Relaxed structures from a DFT study of interstitial K in SiO2 (P3221)

They can include metastable forms and reference structures, such as a clean host or a free molecule. Learned potentials proposed many of the starting structures, and made any amorphous part.

A periodic cell (KO96Si48, charge +1), relaxed in HSE06:
145
Lattice="-12.4556 4.3147 0 -2.4911 -12.9442 0 7.4733 4.3147 10.9336" pbc="T T T"
Si -6.127 -10.755 0.013
Si -13.697 -6.395 0.023
Si -3.663 -6.399 0.026
Si -8.374 -6.101 0.031
Si -11.138 -2.058 0.016
Si -6.173 -2.1 0.041
O -12.172 -6.208 0.542
O -7.509 2.441 0.571
O -2.234 -6.119 0.705
O -9.714 -1.773 0.712
O -4.758 -1.817 0.746
O -12.253 2.531 0.728
O -4.831 -10.661 0.946
O -7.109 -5.755 0.932
O -4.954 1.817 0.852
O -9.622 -6.629 0.955
O -2.267 -2.574 1.057
O -12.204 -2.494 1.146
O -9.883 1.501 1.137
O -4.721 -6.857 1.16
O -7.242 -2.549 1.161
O -2.23 -11.012 1.254
Si -6.326 2.046 1.644
Si -11.075 -6.492 1.698
Si -1.186 -6.578 1.839
Si -3.646 -2.266 1.82
Si -8.666 -2.244 1.843
Si -6.083 -6.508 1.941
Si -11.224 2.036 1.861
Si -3.65 -10.893 2.013
O -11.452 -7.918 2.349
O -6.71 0.696 2.424
O -6.734 -7.88 2.476
O -1.677 -7.947 2.531
O -9.184 -3.589 2.552
O -4.096 -3.61 2.584
O 0.649 -3.518 2.677
O -6.14 3.26 2.684
O -11.064 -5.35 2.821
O -1.446 0.683 2.819
O -10.87 3.266 2.83
O -3.445 -1.064 2.871
O -3.604 -9.643 3.039
O -1.102 -5.443 2.978
O -8.534 -1.099 2.967
O -5.836 -5.498 3.161
Si -7.709 -8.649 3.512
Si -9.911 4.374 3.491
Si -10.138 -4.299 3.633
Si -7.575 0.018 3.61
Si -2.587 -8.577 3.707
Si -0.227 -4.334 3.74
Si -2.567 -0.035 3.736
Si -4.968 -4.282 3.758
O -8.714 -7.597 4.203
O 1.622 1.187 4.167
O -8.486 1.139 4.31
O -3.567 1.075 4.334
O -11.084 -3.245 4.399
O -5.945 -3.178 4.402
O -3.404 -7.419 4.478
O -1.219 -3.327 4.505
O -4.327 3.554 4.634
O -8.963 3.709 4.605
O -9.221 -5.07 4.707
O -6.595 -0.651 4.708
O -1.637 -9.316 4.777
O 0.766 -5.027 4.8
O -4.009 -4.88 4.908
O -1.838 -0.811 4.945
Si -8.752 -6.467 5.352
Si 1.316 2.207 5.375
Si -8.588 2.346 5.37
Si -3.732 2.267 5.405
Si 1.282 -6.377 5.498
Si -6.154 -1.998 5.475
Si -3.6 -6.276 5.6
Si -1.323 -2.175 5.62
O -7.265 -6.323 5.949
O -9.727 -1.79 6.142
O -7.19 2.547 6.131
O -2.301 2.615 6.073
O 2.647 2.453 6.239
O 0.114 -1.899 6.285
O -4.781 -1.719 6.286
O 0.134 1.596 6.295
O -2.243 -5.995 6.428
O 2.722 -2.318 6.432
O -7.278 6.058 6.526
O -4.754 -6.735 6.636
O -7.245 -2.468 6.557
O -4.733 1.794 6.58
O 0.262 -6.788 6.683
O -2.365 -2.673 6.76
Si -1.196 2.031 7.1
Si -6.268 -6.615 7.169
Si -8.67 -2.246 7.267
Si 1.359 -2.204 7.25
Si 3.788 2.025 7.29
Si -6.164 2.053 7.271
Si -3.788 -2.283 7.41
Si -1.097 -6.443 7.465
O -9.117 -3.631 7.949
O -1.802 0.741 7.859
O -4.156 4.975 7.949
O 1.156 -3.634 7.974
O -6.683 0.693 7.964
O 3.364 0.677 8.053
O -6.409 -5.351 8.181
O -4.4 -3.609 8.152
O -0.809 3.17 8.167
O -1.586 -7.745 8.258
O 3.902 -5.417 8.397
O 1.444 -1.066 8.383
O -6.039 3.191 8.404
O 3.955 3.212 8.365
O -0.844 -5.222 8.538
O -3.484 -1.192 8.566
Si 2.417 -8.648 9.069
Si -5.478 -4.425 9.079
Si -7.595 -0.012 9.093
Si -2.559 0.034 9.088
Si 2.398 -0.01 9.138
Si -0.078 4.246 9.098
Si -5.081 4.288 9.083
Si 0.284 -4.218 9.171
O 1.504 -7.538 9.788
O 3.939 -3.246 9.849
O -1.235 5.137 9.787
O -5.992 5.404 9.79
O -6.287 -3.345 9.94
O -0.475 -2.996 9.946
O -3.508 1.062 9.873
O 1.446 1.072 9.851
K -2.668 -4.005 10.014
O -4.64 -5.396 10.099
O -1.432 -0.546 10.103
O -6.641 -0.744 10.172
O -4.139 3.594 10.192
O 5.826 3.598 10.192
O 1.157 -4.993 10.257
O 3.299 -0.735 10.255
O 0.794 3.561 10.257
Si 6.285 2.234 10.906
Si -1.469 6.28 10.874

A periodic cell (KO96Si48, charge -1), relaxed in HSE06:
145
Lattice="-12.4556 4.3147 0 -2.4911 -12.9442 0 7.4733 4.3147 10.9336" pbc="T T T"
Si -6.157 -10.81 0.031
Si -13.644 -6.329 0.031
Si -8.778 2.073 0.049
Si -1.228 -2.125 0.057
O -12.17 -6.061 0.606
O -9.687 -6.93 0.747
O -2.34 -6.106 0.744
O -9.777 -1.821 0.72
O -4.699 -1.781 0.692
O -12.253 2.451 0.75
O -4.738 -10.644 0.769
O -7.32 -5.841 0.791
O -7.389 2.399 0.812
O -4.858 -6.804 1.04
O -7.21 -2.439 0.972
O -12.292 -2.478 1.068
O -9.84 1.493 1.092
O -4.827 1.947 1.128
O -2.18 -11.072 1.228
O -2.274 -2.625 1.182
Si -11.02 -6.626 1.588
Si -8.606 -2.261 1.74
Si -1.247 -6.586 1.814
Si -6.254 -6.487 1.79
Si -3.636 -10.937 1.894
Si -3.694 -2.255 1.86
Si -11.191 1.956 1.854
Si -6.226 2.049 1.896
O -11.587 -7.963 2.301
O -6.767 -7.893 2.416
O -8.889 -3.683 2.433
O -1.693 -7.97 2.513
O 0.705 -3.635 2.635
O -4.293 -3.53 2.626
O -6.561 0.663 2.633
O -10.756 -5.538 2.738
O -1.49 0.636 2.663
O -3.622 -9.714 2.948
O -1.17 -5.439 2.942
O -8.476 -1.108 2.866
O -3.49 -1.056 2.916
O -10.884 3.157 2.875
O -6.016 -5.458 3.017
O -6.12 3.245 2.968
Si -9.934 -4.361 3.444
Si -9.931 4.301 3.498
Si -2.614 -8.666 3.64
Si -7.611 -8.596 3.593
Si -0.249 -4.366 3.705
Si -5.151 -4.315 3.747
Si -7.557 -0.07 3.688
Si -2.537 -0.025 3.698
O -10.984 -3.214 3.856
O -8.515 -7.498 4.341
O 1.583 1.039 4.28
O -3.475 1.12 4.333
O -3.508 -7.565 4.401
O -8.497 1.054 4.361
O -1.179 -3.293 4.451
O -8.878 3.651 4.524
O -6.111 -3.332 4.571
O -1.666 -9.431 4.693
O -9.154 -4.975 4.717
O -4.12 3.645 4.656
O 0.678 -5.144 4.759
O -4.112 -5.017 4.766
O -6.691 -0.809 4.817
O -1.695 -0.759 4.854
Si 1.25 -6.602 5.153
Si -8.646 -6.322 5.433
Si 1.338 2.166 5.409
Si -8.594 2.31 5.377
Si -3.632 2.306 5.414
Si -3.645 -6.374 5.478
Si -1.302 -2.146 5.586
Si -6.406 -2.166 5.674
O -9.811 -2.07 5.884
O 0.119 -7.391 6.01
O -7.211 -6.088 6.127
O -2.217 2.575 6.141
O -2.22 -6.109 6.18
O -7.199 2.508 6.159
O 2.719 2.464 6.179
O 0.093 -1.967 6.337
O 2.67 -2.241 6.396
O -5.027 -1.908 6.496
O 0.224 1.682 6.479
O -4.702 1.859 6.529
O -4.723 -6.798 6.607
O -2.484 -2.552 6.588
O -7.206 6.164 6.562
O -7.581 -2.539 6.66
Si -1.007 -6.802 6.994
Si -1.163 2.018 7.236
Si -6.166 -6.524 7.269
Si 1.336 -2.278 7.316
Si 3.818 2.015 7.271
Si -6.111 2.093 7.271
Si -9.102 -2.161 7.387
Si -3.792 -2.241 7.462
O -1.639 -7.98 7.89
O -0.305 -5.697 7.904
O 3.401 0.607 7.921
O 1.319 -3.719 7.962
O -1.716 0.702 7.968
O -6.533 0.755 8.042
O -4.148 5.08 8.02
O 3.188 -7.937 8.133
Si 1.284 -5.3 8.342
O -4.078 -3.607 8.305
O -6.072 -5.344 8.362
O 4.024 -5.311 8.351
O 1.477 -1.083 8.387
O -0.958 3.159 8.364
O -5.98 3.266 8.368
O -3.58 -1.032 8.504
O 3.903 3.101 8.454
Si -0.045 4.293 9.036
Si 2.424 0.005 9.058
Si -7.53 0.058 9.101
Si -5.089 4.365 9.118
Si 2.312 -8.731 9.2
Si -5.183 -4.337 9.228
Si -2.666 0.129 9.153
O -0.865 -2.424 9.371
K -1.755 -4.592 9.628
O 1.531 1.188 9.7
O -3.655 1.307 9.67
O 3.968 -3.15 9.785
O -6.091 5.408 9.818
O -1.001 5.39 9.752
O -6.13 -3.252 9.925
O 1.289 -7.808 10.03
O 1.056 -5.231 10.016
O 3.318 -0.637 10.234
O 0.93 3.692 10.163
O -4.337 -5.17 10.343
O -6.666 -0.663 10.261
O 5.777 3.557 10.308
O -4.167 3.747 10.288
O -1.85 -0.285 10.482
Si -1.128 -1.747 10.73
Si 1.385 2.306 10.848
Si 3.74 -2.032 10.915
Si -3.726 2.325 10.917

A periodic cell (KO96Si48, charge +1), relaxed in DD-r2SCAN (41.7% exact exchange):
145
Lattice="-12.2604 4.2471 0 -2.4521 -12.7414 0 7.3562 4.2471 10.7833" pbc="T T T"
Si -6.014 -10.566 0.004
Si -13.459 -6.262 0.019
Si -3.585 -6.263 0.024
Si -8.227 -5.965 0.04
Si -10.961 -2 0.008
Si -6.064 -2.041 0.037
O -11.931 -6.097 0.504
O -7.347 2.42 0.503
O -9.518 -1.744 0.643
O -2.145 -6.012 0.661
O -4.632 -1.791 0.69
O -12.008 2.488 0.654
O -4.684 -10.494 0.864
O -6.935 -5.635 0.881
O -4.825 1.787 0.894
O -9.422 -6.497 1.006
O -2.176 -2.527 1.087
O -9.67 1.493 1.149
O -4.591 -6.741 1.179
O -11.964 -2.452 1.172
O -7.086 -2.5 1.179
O -2.133 -10.844 1.266
Si -6.225 2.004 1.61
Si -10.889 -6.393 1.693
Si -1.153 -6.49 1.82
Si -3.577 -2.256 1.795
Si -8.526 -2.221 1.805
Si -11.037 1.987 1.819
Si -5.97 -6.415 1.912
Si -3.568 -10.746 1.973
O -11.292 -7.824 2.284
O -6.651 0.656 2.345
O -6.654 -7.778 2.388
O -1.674 -7.854 2.466
O -9.074 -3.565 2.467
O -4.06 -3.602 2.506
O 0.613 -3.51 2.571
O -1.444 0.625 2.73
O -6.081 3.182 2.679
O -10.931 -5.292 2.837
O -10.736 3.188 2.822
O -8.446 -1.109 2.949
O -3.43 -1.096 2.881
O -3.565 -9.53 3.02
O -1.111 -5.395 2.984
O -5.776 -5.444 3.156
Si -9.793 4.317 3.435
Si -7.617 -8.498 3.452
Si -7.506 0.031 3.548
Si -10.01 -4.211 3.587
Si -2.58 -8.435 3.654
Si -4.928 -4.209 3.702
Si -0.252 -4.249 3.68
Si -2.559 -0.029 3.68
O 1.556 1.225 4.048
O -8.606 -7.419 4.096
O -3.538 1.113 4.214
O -8.402 1.177 4.199
O -10.932 -3.123 4.307
O -5.891 -3.08 4.291
O -3.393 -7.258 4.373
O -1.227 -3.202 4.383
O -4.279 3.557 4.597
O -8.875 3.708 4.589
O -9.098 -4.931 4.683
O -6.54 -0.589 4.669
O -1.647 -9.122 4.757
O 0.731 -4.874 4.774
O -3.985 -4.752 4.875
O -1.837 -0.733 4.92
Si -8.604 -6.331 5.27
Si 1.304 2.2 5.289
Si -8.453 2.341 5.293
Si -3.666 2.264 5.317
Si 1.275 -6.222 5.427
Si -6.058 -1.931 5.388
Si -3.544 -6.148 5.519
Si -1.292 -2.099 5.535
O -7.11 -6.216 5.816
O -9.527 -1.731 6.024
O -7.032 2.514 5.989
O -2.225 2.57 5.95
O 0.159 -1.846 6.144
O -4.662 -1.676 6.14
O 2.662 2.421 6.091
O 0.179 1.559 6.236
O -2.167 -5.886 6.29
O 2.735 -2.288 6.402
O -7.087 -2.419 6.507
O -4.621 1.771 6.506
O -7.112 5.963 6.466
O -4.649 -6.623 6.583
O 0.306 -6.648 6.631
O -2.285 -2.623 6.689
Si -1.17 1.962 6.995
Si -6.171 -6.531 7.06
Si -8.525 -2.221 7.169
Si 1.346 -2.189 7.151
Si -6.062 2.001 7.153
Si 3.741 1.97 7.178
Si -3.727 -2.261 7.283
Si -1.076 -6.346 7.363
O -1.803 0.673 7.703
O -9.005 -3.608 7.794
O 1.084 -3.619 7.822
O -6.606 0.642 7.8
O -4.125 4.854 7.796
O 3.277 0.621 7.887
O -4.365 -3.586 7.97
O -1.587 -7.668 8.078
O -6.362 -5.303 8.087
O -0.825 3.054 8.104
O 3.819 -5.37 8.331
O 1.398 -1.099 8.317
O -5.98 3.1 8.312
O 3.866 3.118 8.281
O -0.882 -5.164 8.469
O -3.464 -1.21 8.472
Si 2.346 -8.509 8.935
Si -5.428 -4.354 8.931
Si -5.044 4.222 8.949
Si 0.241 -4.147 9.049
Si -7.498 -0.002 8.965
Si -2.559 0.033 8.953
Si 2.335 -0.007 9.011
Si -0.101 4.17 8.966
O 1.443 -7.379 9.603
O -1.247 5.081 9.609
O -5.948 5.36 9.603
O 3.859 -3.138 9.67
O -3.499 1.09 9.685
O 1.396 1.099 9.672
O -6.196 -3.238 9.76
O -0.491 -2.909 9.788
K -2.695 -3.831 9.889
O -4.591 -5.284 9.966
O -1.451 -0.493 9.996
O 1.12 -4.871 10.145
O -6.547 -0.673 10.069
O -4.117 3.585 10.089
O 5.704 3.589 10.084
O 3.237 -0.665 10.152
O 0.767 3.553 10.15
Si 6.194 2.223 10.745
Si -1.434 6.204 10.705

A periodic cell (KO96Si48, charge -1), relaxed in DD-r2SCAN (41.7% exact exchange):
145
Lattice="-12.2604 4.2471 0 -2.4521 -12.7414 0 7.3562 4.2471 10.7833" pbc="T T T"
Si -6.055 -10.62 0.038
Si -13.421 -6.196 0.033
Si -8.637 2.059 0.042
Si -1.201 -2.082 0.053
O -11.937 -5.972 0.559
O -4.571 -1.742 0.626
O -4.615 -10.476 0.71
O -2.25 -5.994 0.693
O -7.143 -5.746 0.704
O -9.583 -1.779 0.663
O -12.019 2.407 0.695
O -9.484 -6.819 0.764
O -7.238 2.368 0.762
O -7.045 -2.376 0.988
O -4.729 -6.695 1.061
O -12.058 -2.443 1.09
O -9.644 1.452 1.104
O -2.101 -10.89 1.248
O -2.198 -2.592 1.202
O -4.705 1.93 1.173
Si -10.83 -6.534 1.568
Si -8.457 -2.235 1.705
Si -1.218 -6.501 1.792
Si -6.147 -6.402 1.75
Si -3.633 -2.241 1.823
Si -11.007 1.903 1.824
Si -3.567 -10.792 1.863
Si -6.126 2.01 1.874
O -11.413 -7.862 2.254
O -6.694 -7.797 2.334
O -1.704 -7.879 2.445
O -8.748 -3.663 2.353
O -4.266 -3.515 2.534
O 0.663 -3.615 2.562
O -6.486 0.623 2.567
O -1.496 0.574 2.578
O -10.614 -5.462 2.727
O -3.597 -9.61 2.944
O -1.179 -5.396 2.947
O -8.38 -1.121 2.856
O -3.482 -1.076 2.907
O -10.734 3.084 2.86
O -5.97 -5.404 2.996
O -6.065 3.177 2.964
Si -9.791 -4.275 3.386
Si -7.526 -8.444 3.537
Si -9.817 4.255 3.452
Si -2.623 -8.523 3.59
Si -7.486 -0.052 3.636
Si -2.541 -0.017 3.637
Si -0.278 -4.291 3.66
Si -5.123 -4.238 3.682
O -10.798 -3.092 3.757
O -8.413 -7.32 4.236
O -8.411 1.105 4.242
O 1.499 1.086 4.167
O -3.454 1.161 4.213
O -3.522 -7.401 4.284
O -6.079 -3.222 4.444
O -1.188 -3.188 4.357
O -8.804 3.663 4.532
O -4.084 3.646 4.623
O -1.688 -9.22 4.684
O 0.643 -5.019 4.738
O -4.103 -4.887 4.737
O -9.038 -4.84 4.681
O -6.65 -0.734 4.804
O -1.725 -0.693 4.827
Si 1.256 -6.46 5.073
Si 1.308 2.167 5.336
Si -8.464 2.306 5.308
Si -3.572 2.303 5.328
Si -8.506 -6.183 5.355
Si -3.603 -6.248 5.391
Si -1.283 -2.074 5.511
Si -6.321 -2.105 5.592
O -9.613 -1.993 5.784
O 0.171 -7.288 5.926
O -7.06 -5.975 6.005
O -2.155 -6.024 6.024
O 2.71 2.427 6.05
O -7.044 2.475 6.022
O -2.148 2.537 6.019
O 0.132 -1.882 6.193
O -4.914 -1.88 6.343
O 2.681 -2.233 6.381
O 0.252 1.659 6.433
O -2.406 -2.517 6.542
O -4.59 1.832 6.463
O -7.054 6.08 6.505
O -4.619 -6.685 6.554
O -7.434 -2.503 6.62
Si -0.999 -6.753 6.866
Si -1.153 1.961 7.142
Si -6.075 -6.445 7.169
Si 1.307 -2.247 7.218
Si -6.013 2.031 7.158
Si 3.761 1.964 7.165
Si -8.967 -2.145 7.298
Si -3.739 -2.227 7.356
O -1.68 -7.945 7.681
O 1.198 -3.694 7.799
O -1.731 0.642 7.819
O 3.326 0.557 7.77
O -4.127 4.945 7.85
O -0.343 -5.707 7.851
O -6.467 0.684 7.868
O 3.09 -7.865 7.977
Si 1.22 -5.244 8.233
O -4.065 -3.596 8.15
O -6.031 -5.32 8.303
O 3.932 -5.289 8.331
O 1.437 -1.102 8.322
O -1.003 3.058 8.306
O -5.929 3.157 8.292
O -3.583 -1.048 8.422
O 3.797 3.004 8.376
Si 2.365 0.015 8.933
Si -0.087 4.221 8.891
Si -7.432 0.061 8.982
Si -2.663 0.116 9.023
Si -5.048 4.284 8.982
Si 2.234 -8.608 9.078
Si -5.154 -4.272 9.11
O -0.916 -2.336 9.187
K -1.776 -4.499 9.456
O 1.482 1.216 9.519
O -3.626 1.309 9.513
O 3.89 -3.042 9.601
O -6.028 5.352 9.644
O -1.006 5.359 9.563
O -6.074 -3.152 9.755
O 1.23 -7.658 9.873
O 1.024 -5.117 9.89
O 0.894 3.687 10.03
O 3.248 -0.568 10.134
O -4.311 -5.052 10.246
O -6.565 -0.585 10.169
O 5.656 3.529 10.201
O -4.129 3.717 10.166
O -1.845 -0.256 10.351
Si -1.104 -1.696 10.564
Si 1.38 2.309 10.68
Si 3.699 -1.964 10.761
Si -3.661 2.305 10.763

A periodic cell (KO96Si48, charge +1), relaxed in r2SCAN:
145
Lattice="-12.2978 4.2601 0 -2.4596 -12.7802 0 7.3787 4.2601 10.8319" pbc="T T T"
Si -6.024 -10.586 0.002
Si -13.491 -6.265 0.02
Si -3.589 -6.263 0.022
Si -8.252 -5.975 0.047
Si -10.996 -1.997 0.006
Si -6.074 -2.032 0.031
O -11.941 -6.103 0.491
O -7.339 2.445 0.492
O -2.125 -6.016 0.646
O -9.525 -1.742 0.617
O -12.02 2.499 0.636
O -4.617 -1.787 0.666
O -4.652 -10.507 0.82
O -6.932 -5.637 0.87
O -4.801 1.785 0.944
O -9.43 -6.538 1.044
O -2.156 -2.546 1.126
O -4.58 -6.77 1.199
O -11.977 -2.474 1.202
O -7.082 -2.513 1.199
O -9.666 1.499 1.183
O -2.103 -10.898 1.293
Si -6.233 2.001 1.629
Si -10.92 -6.426 1.713
Si -1.153 -6.522 1.832
Si -3.589 -2.279 1.806
Si -8.548 -2.239 1.805
Si -11.067 1.977 1.829
Si -5.985 -6.447 1.917
Si -3.567 -10.796 1.972
O -11.346 -7.879 2.282
O -6.676 0.627 2.336
O -6.678 -7.832 2.368
O -9.104 -3.608 2.447
O -1.688 -7.909 2.456
O -4.09 -3.651 2.49
O 0.614 -3.57 2.544
O -1.465 0.588 2.698
O -6.121 3.171 2.734
O -10.984 -5.33 2.882
O -3.48 -1.128 2.93
O 1.491 -1.088 2.875
O -1.138 -5.438 3.03
O -8.5 -1.131 2.979
O -3.593 -9.588 3.052
O -5.824 -5.486 3.193
Si -7.643 -8.522 3.474
Si -9.85 4.325 3.462
Si -10.044 -4.222 3.603
Si -7.548 0.029 3.562
Si -2.602 -8.467 3.67
Si -0.262 -4.266 3.695
Si -4.966 -4.228 3.716
Si -2.584 -0.031 3.691
O -8.642 -7.417 4.099
O 1.526 1.243 4.054
O -3.569 1.136 4.207
O -8.457 1.197 4.193
O -10.977 -3.108 4.302
O -5.944 -3.079 4.285
O -3.439 -7.273 4.367
O -1.244 -3.183 4.37
O -4.28 3.603 4.645
O -8.918 3.746 4.643
O -9.118 -4.912 4.729
O -6.576 -0.568 4.713
O -1.658 -9.122 4.806
O 0.733 -4.856 4.82
O -4.013 -4.745 4.913
O -1.837 -0.699 4.957
Si -8.612 -6.333 5.297
Si 1.32 2.222 5.32
Si -3.664 2.281 5.342
Si -8.472 2.354 5.318
Si -6.078 -1.932 5.411
Si -3.555 -6.162 5.539
Si 1.29 -6.227 5.452
Si -1.279 -2.086 5.55
O -7.094 -6.221 5.819
O -9.526 -1.723 6.034
O -7.018 2.527 5.983
O -2.197 2.578 5.96
O 0.199 -1.834 6.136
O -4.649 -1.673 6.132
O 2.716 2.449 6.083
O -2.145 -5.894 6.278
O 0.223 1.561 6.312
O 2.785 -2.316 6.469
O -7.091 5.978 6.523
O -4.635 -6.654 6.645
O -7.08 -2.44 6.567
O -4.604 1.768 6.557
O 0.337 -6.683 6.678
O -2.259 -2.631 6.73
Si -1.164 1.951 7.039
Si -6.181 -6.561 7.096
Si -8.544 -2.236 7.208
Si 1.362 -2.206 7.183
Si -6.072 1.998 7.181
Si 3.768 1.969 7.207
Si -3.729 -2.276 7.301
Si -1.076 -6.38 7.384
O -1.808 0.633 7.719
O 1.075 -3.659 7.829
O -9.039 -3.644 7.814
O -6.626 0.616 7.811
O -4.144 4.842 7.815
O 3.284 0.595 7.888
O -4.377 -3.623 7.97
O -1.604 -7.728 8.069
O -6.408 -5.334 8.142
O -0.87 3.034 8.191
O 3.856 3.106 8.346
O 3.813 -5.402 8.397
O 1.387 -1.121 8.376
O -6.024 3.093 8.367
O -0.909 -5.2 8.521
O -3.5 -1.23 8.523
Si 2.337 -8.535 8.982
Si -5.455 -4.361 8.965
Si -7.529 0.004 9.007
Si -2.586 0.032 8.993
Si 2.335 -0.002 9.046
Si -5.079 4.237 8.992
Si -0.117 4.183 9.01
Si 0.226 -4.161 9.083
O 1.414 -7.385 9.625
O -1.269 5.123 9.636
O -6 5.395 9.624
O 3.852 -3.117 9.684
O -3.543 1.115 9.697
O 1.381 1.129 9.682
O -6.231 -3.214 9.771
O -0.507 -2.895 9.805
K -2.721 -3.807 9.925
O -4.617 -5.271 10.039
O -6.571 -0.634 10.147
O -1.479 -0.468 10.074
O 1.115 -4.858 10.209
O 3.248 -0.627 10.22
O -4.145 3.627 10.162
O 0.771 3.603 10.219
O 5.71 3.629 10.163
Si 6.213 2.238 10.799
Si -1.427 6.242 10.761

A periodic cell (KO96Si48, charge -1), relaxed in r2SCAN:
145
Lattice="-12.2978 4.2601 0 -2.4596 -12.7802 0 7.3787 4.2601 10.8319" pbc="T T T"
Si -6.044 -10.631 0.037
Si -13.449 -6.21 0.043
Si -1.19 -2.082 0.047
Si -8.645 2.085 0.024
O -11.937 -6.01 0.539
O -9.582 -1.77 0.637
O -4.556 -1.753 0.592
O -4.578 -10.491 0.687
O -2.218 -5.993 0.672
O -7.123 -5.735 0.706
O -12.018 2.416 0.667
O -7.215 2.408 0.712
O -9.47 -6.846 0.821
O -7.035 -2.402 1.017
O -4.704 -6.724 1.1
O -12.062 -2.464 1.115
O -9.627 1.459 1.121
O -2.172 -2.598 1.228
O -4.67 1.949 1.207
O -2.068 -10.933 1.291
Si -10.851 -6.567 1.596
Si -8.475 -2.254 1.71
Si -1.207 -6.525 1.802
Si -6.148 -6.426 1.772
Si -3.638 -2.257 1.823
Si -11.02 1.899 1.825
Si -3.562 -10.831 1.88
Si -6.128 2.023 1.864
O -11.438 -7.915 2.275
O -6.709 -7.843 2.331
O -8.777 -3.702 2.348
O -1.711 -7.919 2.443
O 0.681 -3.66 2.543
O -4.271 -3.557 2.523
O -6.51 0.609 2.524
O -1.507 0.553 2.576
O -10.692 -5.479 2.772
O 1.509 -1.18 2.895
O -8.425 -1.138 2.881
O -3.532 -1.086 2.928
O -3.626 -9.649 2.982
O -1.196 -5.421 2.982
O -6.105 3.179 2.99
O -5.992 -5.442 3.051
Si -9.84 -4.277 3.405
Si -9.869 4.271 3.484
Si -7.562 -8.463 3.554
Si -2.642 -8.538 3.613
Si -7.517 -0.036 3.627
Si -2.58 -0.008 3.649
Si -0.279 -4.293 3.673
Si -5.14 -4.242 3.706
O -10.836 -3.057 3.749
O -8.47 -7.316 4.223
O -8.456 1.144 4.206
O 1.461 1.113 4.165
O -3.504 1.194 4.196
O -3.554 -7.392 4.289
O -1.197 -3.158 4.343
O -6.12 -3.199 4.432
O -8.874 3.704 4.617
O -1.702 -9.213 4.737
O -9.087 -4.821 4.729
O -4.115 3.691 4.68
O 0.642 -4.995 4.79
O -4.111 -4.856 4.799
O -6.668 -0.681 4.827
O -1.771 -0.658 4.878
Si 1.271 -6.454 5.097
Si -8.493 2.309 5.335
Si -8.536 -6.188 5.376
Si -3.612 -6.248 5.429
Si 1.306 2.187 5.367
Si -3.591 2.318 5.355
Si -1.279 -2.054 5.53
Si -6.329 -2.074 5.602
O -9.609 -1.972 5.793
O 0.194 -7.325 5.948
O -7.066 -5.978 6.006
O -7.047 2.483 6.026
O -2.142 2.542 6.032
O -2.145 -6.034 6.064
O 2.739 2.439 6.057
O 0.166 -1.827 6.177
O -4.882 -1.845 6.307
O 2.721 -2.323 6.441
O 0.268 1.655 6.492
O -4.589 1.812 6.515
O -4.622 -6.709 6.61
O -2.369 -2.547 6.601
O -7.053 6.085 6.555
O -7.421 -2.477 6.674
Si -1.002 -6.826 6.9
Si -6.106 -6.479 7.2
Si 1.307 -2.274 7.235
Si -1.166 1.945 7.183
Si -6.037 2.011 7.192
Si 3.776 1.958 7.198
Si -8.989 -2.149 7.336
Si -3.747 -2.238 7.369
O -1.712 -8.062 7.655
O 1.078 -3.738 7.775
O 3.333 0.528 7.787
O -1.739 0.595 7.84
O -4.163 4.92 7.847
O -6.506 0.638 7.877
O 3.095 -7.92 7.97
O -0.355 -5.836 7.967
O -4.122 -3.633 8.129
Si 1.213 -5.281 8.27
O -6.104 -5.365 8.37
O 1.448 -1.152 8.38
O -1.058 3.032 8.384
O 3.788 2.995 8.434
O -5.982 3.131 8.355
O 3.932 -5.357 8.458
O -3.619 -1.079 8.483
Si -0.108 4.214 8.922
Si 2.366 0.003 8.974
Si -7.457 0.053 9.046
Si -5.082 4.283 9.017
Si 2.241 -8.637 9.112
Si -5.204 -4.285 9.14
Si -2.677 0.097 9.072
O -0.925 -2.309 9.23
K -1.813 -4.472 9.418
O 1.454 1.216 9.536
O -3.653 1.313 9.537
O 3.889 -3.035 9.63
O -1.016 5.398 9.567
O -6.071 5.371 9.669
O -6.128 -3.143 9.779
O 1.233 -7.667 9.909
O 1.054 -5.092 9.942
O 0.888 3.71 10.084
O 3.259 -0.541 10.205
O -4.142 3.743 10.217
O -4.329 -5.038 10.294
O -6.565 -0.548 10.259
O 5.691 3.562 10.251
O -1.863 -0.238 10.434
Si -1.093 -1.687 10.634
Si 1.388 2.311 10.719
Si 3.726 -1.957 10.816
Si -3.661 2.313 10.805
